Relaxed structures from a DFT study of the N-terminated rock-salt TaN(111) / MnP-type NiSi(010) junction

They can include metastable forms and reference structures, such as a clean host or a free molecule. Learned potentials proposed many of the starting structures, and made any amorphous part.

The stack (N40Ni41Si41Ta40), relaxed in r2SCAN under constraints:
162
Lattice="5.4775 0 0 0 15.4389 0 0 0 34" pbc="T T F"
Ta 3.526 0 6.5
Ta 0.788 1.544 6.5
Ta 3.526 3.088 6.5
Ta 0.788 4.632 6.5
Ta 3.526 6.176 6.5
Ta 0.788 7.719 6.5
Ta 3.526 9.263 6.5
Ta 0.788 10.807 6.5
Ta 3.526 12.351 6.5
Ta 0.788 13.895 6.5
N 1.716 0 7.76
N 4.455 1.544 7.76
N 1.716 3.088 7.76
N 4.455 4.632 7.76
N 1.716 6.176 7.76
N 4.455 7.719 7.76
N 1.716 9.263 7.76
N 4.455 10.807 7.76
N 1.716 12.351 7.76
N 4.455 13.895 7.76
Ta 5.384 0 9.019
Ta 2.645 1.544 9.019
Ta 5.384 3.088 9.019
Ta 2.645 4.632 9.019
Ta 5.384 6.176 9.019
Ta 2.645 7.719 9.019
Ta 5.384 9.263 9.019
Ta 2.645 10.807 9.019
Ta 5.384 12.351 9.019
Ta 2.645 13.895 9.019
N 3.672 3.03 10.237
N 3.677 6.212 10.246
N 3.655 9.119 10.24
N 3.721 0.026 10.282
N 0.694 1.583 10.33
N 0.704 4.618 10.269
N 0.79 7.689 10.297
N 0.694 10.819 10.259
N 3.665 12.501 10.254
N 0.73 13.899 10.318
Ta 1.83 0.068 11.394
Ta 1.812 9.382 11.406
Ta 4.277 10.811 11.429
Ta 1.806 12.263 11.414
Ta 1.833 3.137 11.464
Ta 1.847 6.015 11.465
Ta 4.34 4.596 11.64
Ta 4.474 7.681 11.735
Ta 4.399 1.58 11.795
Ta 4.393 13.959 11.771
N 2.481 7.726 12.613
N 5.388 9.417 12.714
N 5.389 12.281 12.728
N 2.397 13.905 12.702
N 0.06 0.007 12.826
N 0.017 3.2 12.823
N 5.476 5.991 12.772
N 2.607 10.826 12.827
N 2.454 1.554 12.885
N 2.574 4.572 12.943
Ta 0.752 7.688 13.894
Ta 3.546 6.323 13.971
Ta 3.495 9.15 13.994
Ta 3.531 12.483 13.987
Ta 3.544 15.307 14.035
Ta 3.588 2.981 14.139
Ta 0.6 1.608 14.232
Ta 0.659 10.772 14.232
Ta 0.903 13.982 14.215
Ta 0.678 4.609 14.397
N 1.695 6.23 14.985
N 1.697 9.25 14.962
N 1.71 12.27 15
N 1.728 0.041 15.16
N 1.674 3.071 15.194
N 4.598 7.845 15.209
N 4.324 10.802 15.17
N 4.34 4.767 15.292
N 4.584 13.75 15.27
N 4.322 1.409 15.423
Si 5.335 7.993 16.827
Si 3.614 10.781 16.823
Ni 2.074 3.724 16.935
Si 3.699 5.29 16.884
Ni 1.542 6.32 16.901
Ni 1.993 9.088 16.869
Ni 1.475 11.828 16.877
Si 5.336 13.519 16.882
Ni 2.035 14.57 16.878
Si 3.64 0.838 16.954
Ni 4.839 6.513 18.438
Si 2.675 7.483 18.407
Ni 4.14 9.189 18.407
Si 0.807 10.136 18.399
Ni 4.842 11.865 18.427
Si 2.689 12.793 18.429
Si 0.851 4.79 18.488
Ni 4.122 14.526 18.486
Si 2.66 2.348 18.562
Si 0.841 15.318 18.567
Ni 4.135 4.044 18.701
Ni 4.841 1.546 18.781
Ni 1.42 6.56 20.131
Si 5.379 8.25 20.109
Ni 2.075 9.15 20.105
Si 3.599 10.847 20.099
Ni 1.424 11.73 20.112
Si 5.377 13.434 20.146
Ni 1.441 1.417 20.23
Si 3.59 5.72 20.196
Ni 2.084 14.27 20.222
Si 3.558 0.524 20.286
Si 5.455 3.151 20.273
Ni 2.098 4.012 20.297
Si 2.638 7.555 21.821
Ni 4.162 9.242 21.819
Si 0.871 10.107 21.814
Ni 4.829 11.796 21.825
Si 2.645 12.64 21.84
Ni 4.856 1.508 21.872
Si 2.679 2.387 21.894
Ni 4.154 4.112 21.882
Si 0.839 5.005 21.885
Ni 4.829 6.696 21.861
Ni 4.143 14.344 21.876
Si 0.842 15.233 21.879
Si 3.597 0.553 23.534
Ni 1.415 1.429 23.534
Si 5.396 3.126 23.534
Ni 2.1 4.002 23.534
Si 3.597 5.7 23.534
Ni 1.415 6.575 23.534
Si 5.396 8.273 23.534
Ni 2.1 9.148 23.534
Si 3.597 10.846 23.534
Ni 1.415 11.721 23.534
Si 5.396 13.419 23.534
Ni 2.1 14.295 23.534
Ni 4.839 1.511 25.217
Si 2.657 2.387 25.217
Ni 4.154 4.084 25.217
Si 0.859 4.96 25.217
Ni 4.839 6.657 25.217
Si 2.657 7.533 25.217
Ni 4.154 9.231 25.217
Si 0.859 10.106 25.217
Ni 4.839 11.804 25.217
Si 2.657 12.679 25.217
Ni 4.154 14.377 25.217
Si 0.859 15.252 25.217
Si 3.597 0.553 26.899
Ni 1.415 1.429 26.899
Si 5.396 3.126 26.899
Ni 2.1 4.002 26.899
Si 3.597 5.7 26.899
Ni 1.415 6.575 26.899
Si 5.396 8.273 26.899
Ni 2.1 9.148 26.899
Si 3.597 10.846 26.899
Ni 1.415 11.721 26.899
Si 5.396 13.419 26.899
Ni 2.1 14.295 26.899

The stack (N40Ni41Si41Ta40), relaxed in r2SCAN under constraints:
162
Lattice="5.4775 0 0 0 15.4389 0 0 0 34" pbc="T T F"
Ta 3.526 0 6.5
Ta 0.788 1.544 6.5
Ta 3.526 3.088 6.5
Ta 0.788 4.632 6.5
Ta 3.526 6.176 6.5
Ta 0.788 7.719 6.5
Ta 3.526 9.263 6.5
Ta 0.788 10.807 6.5
Ta 3.526 12.351 6.5
Ta 0.788 13.895 6.5
N 1.716 0 7.76
N 4.455 1.544 7.76
N 1.716 3.088 7.76
N 4.455 4.632 7.76
N 1.716 6.176 7.76
N 4.455 7.719 7.76
N 1.716 9.263 7.76
N 4.455 10.807 7.76
N 1.716 12.351 7.76
N 4.455 13.895 7.76
Ta 5.384 0 9.019
Ta 2.645 1.544 9.019
Ta 5.384 3.088 9.019
Ta 2.645 4.632 9.019
Ta 5.384 6.176 9.019
Ta 2.645 7.719 9.019
Ta 5.384 9.263 9.019
Ta 2.645 10.807 9.019
Ta 5.384 12.351 9.019
Ta 2.645 13.895 9.019
N 0.927 7.766 10.216
N 0.946 10.749 10.227
N 0.966 1.639 10.291
N 3.507 3.113 10.329
N 0.939 4.564 10.269
N 3.435 6.164 10.27
N 3.516 9.226 10.286
N 3.386 12.372 10.289
N 0.958 13.921 10.258
N 3.371 15.436 10.315
Ta 4.559 1.463 11.397
Ta 4.541 10.878 11.363
Ta 4.514 13.901 11.367
Ta 4.578 4.729 11.491
Ta 4.567 7.609 11.463
Ta 1.612 6.211 11.618
Ta 1.581 0.072 11.708
Ta 1.68 9.242 11.686
Ta 1.596 12.296 11.651
Ta 1.701 3.163 11.831
N 2.783 7.648 12.748
N 5.163 9.289 12.687
N 2.767 10.818 12.723
N 2.661 13.875 12.726
N 2.752 1.537 12.773
N 5.235 3.072 12.82
N 2.767 4.802 12.807
N 5.104 12.374 12.762
N 5.076 15.396 12.815
N 5.325 6.099 12.939
Ta 0.793 7.791 13.893
Ta 0.773 10.829 13.854
Ta 0.708 13.87 13.895
Ta 0.73 1.449 14.016
Ta 3.441 3.087 14.141
Ta 0.927 4.489 14.145
Ta 3.314 9.26 14.145
Ta 3.29 0.029 14.225
Ta 3.455 12.308 14.246
Ta 3.561 6.1 14.36
N 4.464 7.795 14.95
N 4.441 10.748 14.956
N 4.379 13.894 14.993
N 4.365 1.455 15.132
N 4.498 4.568 15.19
N 1.684 6.318 15.219
N 1.499 9.343 15.204
N 1.602 12.349 15.157
N 1.425 15.29 15.278
N 1.715 2.894 15.386
Si 0.667 9.516 16.786
Ni 3.992 10.631 16.811
Si 2.281 12.302 16.821
Ni 4.475 13.343 16.844
Ni 3.937 0.666 16.887
Ni 3.957 5.253 16.921
Si 2.254 6.76 16.852
Ni 4.449 7.854 16.864
Si 0.608 15.073 16.86
Si 2.31 2.333 16.953
Ni 1.17 8.045 18.416
Si 3.337 9.007 18.394
Ni 1.847 10.692 18.377
Si 5.168 11.662 18.388
Ni 1.123 13.416 18.416
Si 3.287 14.314 18.417
Ni 1.855 0.6 18.494
Si 3.347 3.865 18.526
Si 5.131 6.349 18.486
Si 5.147 1.422 18.557
Ni 1.855 5.568 18.692
Ni 1.154 3.082 18.777
Ni 4.575 8.092 20.135
Si 0.611 9.781 20.093
Ni 3.906 10.677 20.097
Si 2.374 12.37 20.082
Ni 4.552 13.258 20.101
Si 0.598 14.965 20.143
Ni 3.899 0.357 20.213
Ni 4.549 2.949 20.223
Si 2.399 7.252 20.187
Si 2.435 2.056 20.277
Si 0.533 4.685 20.268
Ni 3.891 5.545 20.287
Si 3.343 9.086 21.817
Ni 1.821 10.775 21.813
Si 5.113 11.637 21.805
Ni 1.153 13.325 21.815
Si 3.338 14.169 21.831
Ni 1.841 0.435 21.867
Si 5.142 1.324 21.87
Ni 1.132 3.037 21.862
Si 3.309 3.92 21.884
Ni 1.834 5.645 21.876
Si 5.149 6.533 21.881
Ni 1.157 8.228 21.851
Ni 3.885 0.386 23.526
Si 2.388 2.084 23.526
Ni 4.57 2.959 23.526
Si 0.59 4.657 23.526
Ni 3.885 5.533 23.526
Si 2.388 7.23 23.526
Ni 4.57 8.106 23.526
Si 0.59 9.803 23.526
Ni 3.885 10.679 23.526
Si 2.388 12.376 23.526
Ni 4.57 13.252 23.526
Si 0.59 14.95 23.526
Ni 1.831 0.469 25.208
Si 5.127 1.344 25.208
Ni 1.146 3.042 25.208
Si 3.328 3.917 25.208
Ni 1.831 5.615 25.208
Si 5.127 6.49 25.208
Ni 1.146 8.188 25.208
Si 3.328 9.064 25.208
Ni 1.831 10.761 25.208
Si 5.127 11.637 25.208
Ni 1.146 13.334 25.208
Si 3.328 14.21 25.208
Ni 3.885 0.386 26.89
Si 2.388 2.084 26.89
Ni 4.57 2.959 26.89
Si 0.59 4.657 26.89
Ni 3.885 5.533 26.89
Si 2.388 7.23 26.89
Ni 4.57 8.106 26.89
Si 0.59 9.803 26.89
Ni 3.885 10.679 26.89
Si 2.388 12.376 26.89
Ni 4.57 13.252 26.89
Si 0.59 14.95 26.89

The stack (N40Ni41Si41Ta40), relaxed in r2SCAN under constraints:
162
Lattice="5.4775 0 0 0 15.4389 0 0 0 34" pbc="T T F"
Ta 3.526 0 6.5
Ta 0.788 1.544 6.5
Ta 3.526 3.088 6.5
Ta 0.788 4.632 6.5
Ta 3.526 6.176 6.5
Ta 0.788 7.719 6.5
Ta 3.526 9.263 6.5
Ta 0.788 10.807 6.5
Ta 3.526 12.351 6.5
Ta 0.788 13.895 6.5
N 1.716 0 7.76
N 4.455 1.544 7.76
N 1.716 3.088 7.76
N 4.455 4.632 7.76
N 1.716 6.176 7.76
N 4.455 7.719 7.76
N 1.716 9.263 7.76
N 4.455 10.807 7.76
N 1.716 12.351 7.76
N 4.455 13.895 7.76
Ta 5.384 0 9.019
Ta 2.645 1.544 9.019
Ta 5.384 3.088 9.019
Ta 2.645 4.632 9.019
Ta 5.384 6.176 9.019
Ta 2.645 7.719 9.019
Ta 5.384 9.263 9.019
Ta 2.645 10.807 9.019
Ta 5.384 12.351 9.019
Ta 2.645 13.895 9.019
N 0.919 1.478 10.224
N 0.951 13.923 10.225
N 3.486 0.048 10.297
N 3.398 3.099 10.271
N 0.947 4.709 10.295
N 3.531 6.176 10.319
N 0.956 7.626 10.273
N 3.422 9.271 10.292
N 0.958 10.772 10.253
N 3.396 12.341 10.286
Ta 4.548 1.673 11.446
Ta 4.59 7.828 11.448
Ta 4.528 10.836 11.38
Ta 4.533 13.864 11.361
Ta 4.554 4.526 11.466
Ta 1.57 3.013 11.621
Ta 1.643 9.163 11.693
Ta 1.612 12.361 11.659
Ta 1.652 15.422 11.693
Ta 1.755 6.151 11.825
N 5.127 0.023 12.719
N 2.699 10.786 12.747
N 2.767 13.841 12.723
N 2.731 1.613 12.758
N 2.732 4.473 12.762
N 5.29 6.173 12.783
N 2.839 7.774 12.803
N 5.158 9.348 12.801
N 5.107 12.374 12.767
N 5.305 3.186 12.94
Ta 0.744 1.511 13.937
Ta 0.75 10.884 13.863
Ta 0.772 13.927 13.855
Ta 0.805 7.811 13.976
Ta 3.284 0.025 14.109
Ta 3.51 6.134 14.11
Ta 0.969 4.815 14.169
Ta 3.528 3.197 14.307
Ta 3.466 12.417 14.285
Ta 3.371 9.228 14.359
N 4.383 1.488 15.05
N 4.499 7.754 15.037
N 4.423 10.821 14.973
N 4.446 13.966 14.955
N 1.583 12.403 15.145
N 1.659 2.996 15.232
N 4.54 4.658 15.195
N 1.489 9.457 15.235
N 1.438 15.409 15.228
N 1.833 6.417 15.367
Ni 3.878 0.862 16.83
Ni 4.39 3.495 16.824
Si 0.646 9.722 16.804
Ni 3.95 10.836 16.823
Si 2.22 12.494 16.818
Ni 4.394 13.546 16.838
Si 0.563 15.26 16.795
Si 2.241 2.635 16.879
Ni 4.359 8.158 16.922
Si 2.365 6.975 16.975
Ni 1.742 0.911 18.403
Si 5.034 1.784 18.44
Si 3.231 9.285 18.439
Ni 1.743 10.951 18.394
Si 5.067 11.928 18.411
Ni 1.042 13.668 18.383
Si 3.184 14.603 18.36
Si 3.169 4.362 18.461
Si 4.947 6.684 18.487
Ni 1.052 8.336 18.491
Ni 1.015 3.443 18.622
Ni 1.622 5.919 18.748
Ni 3.783 0.709 20.108
Si 0.481 10.086 20.106
Ni 3.783 10.984 20.119
Si 2.27 12.677 20.073
Ni 4.447 13.583 20.065
Si 0.492 15.289 20.073
Si 2.273 2.397 20.175
Ni 4.403 3.256 20.181
Ni 3.734 5.833 20.248
Si 2.283 7.557 20.218
Ni 4.455 8.397 20.189
Si 0.365 4.954 20.268
Ni 1.704 0.764 21.816
Si 4.992 1.628 21.822
Ni 1 3.326 21.841
Ni 1.697 5.935 21.847
Ni 1.018 8.531 21.849
Si 3.196 9.399 21.821
Ni 1.696 11.094 21.806
Si 4.998 11.966 21.793
Ni 1.037 13.653 21.785
Si 3.222 14.516 21.781
Si 3.171 4.212 21.854
Si 5.013 6.82 21.865
Ni 3.753 0.697 23.501
Si 2.256 2.394 23.501
Ni 4.438 3.27 23.501
Si 0.458 4.967 23.501
Ni 3.753 5.843 23.501
Si 2.256 7.54 23.501
Ni 4.438 8.416 23.501
Si 0.458 10.114 23.501
Ni 3.753 10.989 23.501
Si 2.256 12.687 23.501
Ni 4.438 13.562 23.501
Si 0.458 15.26 23.501
Ni 1.699 0.779 25.183
Si 4.995 1.654 25.183
Ni 1.014 3.352 25.183
Si 3.196 4.227 25.183
Ni 1.699 5.925 25.183
Si 4.995 6.801 25.183
Ni 1.014 8.498 25.183
Si 3.196 9.374 25.183
Ni 1.699 11.071 25.183
Si 4.995 11.947 25.183
Ni 1.014 13.645 25.183
Si 3.196 14.52 25.183
Ni 3.753 0.697 26.865
Si 2.256 2.394 26.865
Ni 4.438 3.27 26.865
Si 0.458 4.967 26.865
Ni 3.753 5.843 26.865
Si 2.256 7.54 26.865
Ni 4.438 8.416 26.865
Si 0.458 10.114 26.865
Ni 3.753 10.989 26.865
Si 2.256 12.687 26.865
Ni 4.438 13.562 26.865
Si 0.458 15.26 26.865

The stack (N40Ni42Si42Ta40), relaxed in r2SCAN under constraints:
164
Lattice="5.4775 0 0 0 15.4389 0 0 0 34" pbc="T T F"
Ta 3.526 0 6.5
Ta 0.788 1.544 6.5
Ta 3.526 3.088 6.5
Ta 0.788 4.632 6.5
Ta 3.526 6.176 6.5
Ta 0.788 7.719 6.5
Ta 3.526 9.263 6.5
Ta 0.788 10.807 6.5
Ta 3.526 12.351 6.5
Ta 0.788 13.895 6.5
N 1.716 0 7.76
N 4.455 1.544 7.76
N 1.716 3.088 7.76
N 4.455 4.632 7.76
N 1.716 6.176 7.76
N 4.455 7.719 7.76
N 1.716 9.263 7.76
N 4.455 10.807 7.76
N 1.716 12.351 7.76
N 4.455 13.895 7.76
Ta 5.384 0 9.019
Ta 2.645 1.544 9.019
Ta 5.384 3.088 9.019
Ta 2.645 4.632 9.019
Ta 5.384 6.176 9.019
Ta 2.645 7.719 9.019
Ta 5.384 9.263 9.019
Ta 2.645 10.807 9.019
Ta 5.384 12.351 9.019
Ta 2.645 13.895 9.019
N 3.667 0.071 10.231
N 3.706 3.077 10.249
N 3.672 6.125 10.224
N 3.606 9.315 10.166
N 0.739 1.508 10.302
N 0.681 4.646 10.304
N 0.768 7.757 10.304
N 0.726 10.769 10.339
N 3.682 12.313 10.284
N 0.63 13.874 10.298
Ta 1.808 3.095 11.377
Ta 1.817 6.179 11.429
Ta 1.778 12.397 11.428
Ta 1.802 15.307 11.421
Ta 4.322 7.764 11.515
Ta 1.889 9.243 11.567
Ta 4.27 13.96 11.647
Ta 4.388 1.556 11.715
Ta 4.364 4.638 11.704
Ta 4.313 10.711 11.703
N 2.381 1.502 12.733
N 0.037 3.139 12.745
N 5.355 12.359 12.749
N 5.475 15.365 12.748
N 2.358 4.596 12.777
N 5.414 6.25 12.759
N 5.435 9.159 12.781
N 2.574 7.715 12.853
N 2.379 10.882 12.892
N 2.51 13.778 12.918
Ta 3.503 3.066 13.873
Ta 3.48 6.067 13.895
Ta 3.482 0.024 13.952
Ta 0.554 1.489 14.133
Ta 3.515 9.377 14.102
Ta 0.543 10.819 14.237
Ta 3.544 12.222 14.179
Ta 0.721 13.837 14.22
Ta 0.751 4.536 14.294
Ta 0.579 7.745 14.354
N 1.711 2.994 14.984
N 1.655 6.172 14.968
N 1.69 9.22 15.033
N 1.645 0.027 15.062
N 4.201 1.575 15.235
N 4.356 4.585 15.179
N 4.219 7.561 15.244
N 1.636 12.322 15.214
N 4.422 14.039 15.256
N 4.176 10.725 15.706
Si 3.388 1.713 16.838
Si 5.021 4.472 16.846
Si 3.45 7.227 16.847
Ni 1.234 0.676 16.875
Ni 1.709 3.407 16.87
Ni 1.311 6.106 16.855
Ni 1.605 8.705 16.913
Ni 1.763 13.549 16.898
Si 5.062 14.412 16.901
Si 5 9.733 17.067
Ni 1.221 11.173 17.135
Si 3.379 11.776 17.104
Si 0.562 2.361 18.445
Ni 3.88 3.305 18.434
Ni 4.577 0.646 18.471
Si 2.375 5 18.474
Ni 4.546 5.968 18.455
Si 2.397 15.21 18.513
Si 0.635 7.575 18.558
Ni 3.902 8.513 18.628
Si 0.588 12.736 18.64
Ni 3.865 13.514 18.586
Si 2.358 10.112 18.686
Ni 4.598 11.041 18.859
Ni 1.158 0.811 20.201
Si 3.348 1.682 20.157
Ni 1.812 3.364 20.166
Si 5.098 4.255 20.156
Ni 1.147 5.93 20.232
Si 3.335 6.797 20.217
Si 5.107 14.561 20.241
Ni 1.848 8.495 20.321
Si 5.182 9.35 20.328
Ni 1.816 13.717 20.306
Ni 1.149 11.109 20.377
Si 3.259 12.012 20.36
Ni 4.563 0.741 21.903
Si 0.606 2.426 21.89
Ni 3.898 3.281 21.891
Si 2.379 4.961 21.903
Ni 4.555 5.829 21.914
Si 0.576 7.52 21.946
Ni 4.577 11.01 21.935
Si 2.383 15.333 21.921
Ni 3.889 8.399 21.953
Si 2.422 10.121 21.973
Si 0.558 12.744 21.959
Ni 3.87 13.622 21.952
Ni 1.146 0.803 23.605
Si 3.328 1.678 23.605
Ni 1.831 3.376 23.605
Si 5.127 4.251 23.605
Ni 1.146 5.949 23.605
Si 3.328 6.825 23.605
Ni 1.831 8.522 23.605
Si 5.127 9.398 23.605
Ni 1.146 11.095 23.605
Si 3.328 11.971 23.605
Ni 1.831 13.668 23.605
Si 5.127 14.544 23.605
Ni 4.57 0.72 25.287
Si 0.589 2.418 25.287
Ni 3.885 3.294 25.287
Si 2.388 4.991 25.287
Ni 4.57 5.867 25.287
Si 0.589 7.564 25.287
Ni 3.885 8.44 25.287
Si 2.388 10.138 25.287
Ni 4.57 11.013 25.287
Si 0.589 12.711 25.287
Ni 3.885 13.586 25.287
Si 2.388 15.284 25.287
Ni 1.146 0.803 26.97
Si 3.328 1.678 26.97
Ni 1.831 3.376 26.97
Si 5.127 4.251 26.97
Ni 1.146 5.949 26.97
Si 3.328 6.825 26.97
Ni 1.831 8.522 26.97
Si 5.127 9.398 26.97
Ni 1.146 11.095 26.97
Si 3.328 11.971 26.97
Ni 1.831 13.668 26.97
Si 5.127 14.544 26.97

The stack (N40Ni40Si40Ta40), relaxed in r2SCAN under constraints:
160
Lattice="5.4775 0 0 0 15.4389 0 0 0 34" pbc="T T F"
Ta 3.526 0 6.5
Ta 0.788 1.544 6.5
Ta 3.526 3.088 6.5
Ta 0.788 4.632 6.5
Ta 3.526 6.176 6.5
Ta 0.788 7.719 6.5
Ta 3.526 9.263 6.5
Ta 0.788 10.807 6.5
Ta 3.526 12.351 6.5
Ta 0.788 13.895 6.5
N 1.716 0 7.76
N 4.455 1.544 7.76
N 1.716 3.088 7.76
N 4.455 4.632 7.76
N 1.716 6.176 7.76
N 4.455 7.719 7.76
N 1.716 9.263 7.76
N 4.455 10.807 7.76
N 1.716 12.351 7.76
N 4.455 13.895 7.76
Ta 5.384 0 9.019
Ta 2.645 1.544 9.019
Ta 5.384 3.088 9.019
Ta 2.645 4.632 9.019
Ta 5.384 6.176 9.019
Ta 2.645 7.719 9.019
Ta 5.384 9.263 9.019
Ta 2.645 10.807 9.019
Ta 5.384 12.351 9.019
Ta 2.645 13.895 9.019
N 0.915 1.46 10.218
N 0.909 7.771 10.2
N 3.497 0.025 10.313
N 3.397 3.094 10.303
N 0.947 4.635 10.271
N 3.424 6.163 10.299
N 3.545 9.228 10.292
N 0.957 10.771 10.253
N 3.371 12.379 10.287
N 0.957 13.957 10.267
Ta 4.526 4.589 11.418
Ta 4.539 10.909 11.359
Ta 4.545 13.843 11.402
Ta 4.577 1.645 11.461
Ta 4.609 7.596 11.488
Ta 1.567 2.994 11.637
Ta 1.617 6.258 11.651
Ta 1.717 9.224 11.663
Ta 1.619 12.364 11.68
Ta 1.672 0.037 11.756
N 5.187 9.288 12.668
N 2.756 10.874 12.724
N 5.153 0.001 12.782
N 2.77 1.655 12.788
N 2.591 4.639 12.793
N 2.812 7.624 12.765
N 5.147 12.356 12.824
N 2.761 13.854 12.785
N 5.239 3.128 12.912
N 5.209 6.052 12.86
Ta 0.815 7.737 13.86
Ta 0.783 10.782 13.86
Ta 0.775 13.862 13.918
Ta 0.836 1.484 14.061
Ta 3.315 9.283 14.069
Ta 3.308 0.04 14.179
Ta 0.768 4.638 14.169
Ta 3.565 6.237 14.334
Ta 3.524 12.371 14.311
Ta 3.489 2.966 14.359
N 4.5 7.819 14.945
N 4.45 10.737 14.969
N 4.424 1.476 15.107
N 1.648 3.118 15.088
N 4.445 13.945 15.07
N 4.457 4.603 15.178
N 1.646 6.24 15.207
N 1.534 9.294 15.185
N 1.651 12.281 15.165
N 1.503 15.321 15.349
Si 2.259 6.633 16.844
Si 0.693 9.363 16.772
Ni 4.023 10.445 16.819
Si 2.344 12.139 16.819
Ni 4.556 13.153 16.834
Ni 3.896 5.092 16.928
Ni 4.487 7.679 16.85
Si 0.663 14.936 16.874
Si 5.229 1.102 18.418
Si 3.341 3.571 18.442
Si 5.187 6.121 18.444
Ni 1.188 7.85 18.393
Si 3.358 8.809 18.384
Ni 1.887 10.513 18.364
Si 5.212 11.45 18.388
Ni 1.16 13.209 18.408
Si 3.352 14.003 18.477
Ni 1.198 2.825 18.619
Ni 1.9 5.328 18.608
Ni 1.899 0.247 18.677
Ni 3.966 0.135 20.109
Ni 4.594 2.702 20.13
Si 2.444 6.991 20.132
Ni 4.615 7.853 20.093
Si 0.649 9.548 20.063
Ni 3.945 10.436 20.074
Si 2.418 12.136 20.078
Ni 4.607 12.981 20.144
Si 2.454 1.856 20.157
Si 0.601 4.395 20.172
Ni 3.945 5.282 20.209
Si 0.598 14.694 20.181
Ni 1.891 0.219 21.795
Si 5.171 1.093 21.808
Ni 1.183 2.794 21.824
Si 3.366 3.662 21.811
Ni 1.878 5.381 21.815
Si 5.195 6.271 21.815
Ni 1.203 7.969 21.801
Si 3.386 8.828 21.777
Ni 1.872 10.522 21.776
Si 5.171 11.367 21.785
Ni 1.192 13.072 21.803
Si 3.374 13.958 21.802
Ni 3.934 0.137 23.478
Si 2.437 1.835 23.478
Ni 4.619 2.711 23.478
Si 0.638 4.408 23.478
Ni 3.934 5.284 23.478
Si 2.437 6.981 23.478
Ni 4.619 7.857 23.478
Si 0.638 9.554 23.478
Ni 3.934 10.43 23.478
Si 2.437 12.128 23.478
Ni 4.619 13.003 23.478
Si 0.638 14.701 23.478
Ni 1.88 0.22 25.16
Si 5.175 1.095 25.16
Ni 1.195 2.793 25.16
Si 3.377 3.668 25.16
Ni 1.88 5.366 25.16
Si 5.175 6.241 25.16
Ni 1.195 7.939 25.16
Si 3.377 8.815 25.16
Ni 1.88 10.512 25.16
Si 5.175 11.388 25.16
Ni 1.195 13.085 25.16
Si 3.377 13.961 25.16
Ni 3.934 0.137 26.842
Si 2.437 1.835 26.842
Ni 4.619 2.711 26.842
Si 0.638 4.408 26.842
Ni 3.934 5.284 26.842
Si 2.437 6.981 26.842
Ni 4.619 7.857 26.842
Si 0.638 9.554 26.842
Ni 3.934 10.43 26.842
Si 2.437 12.128 26.842
Ni 4.619 13.003 26.842
Si 0.638 14.701 26.842
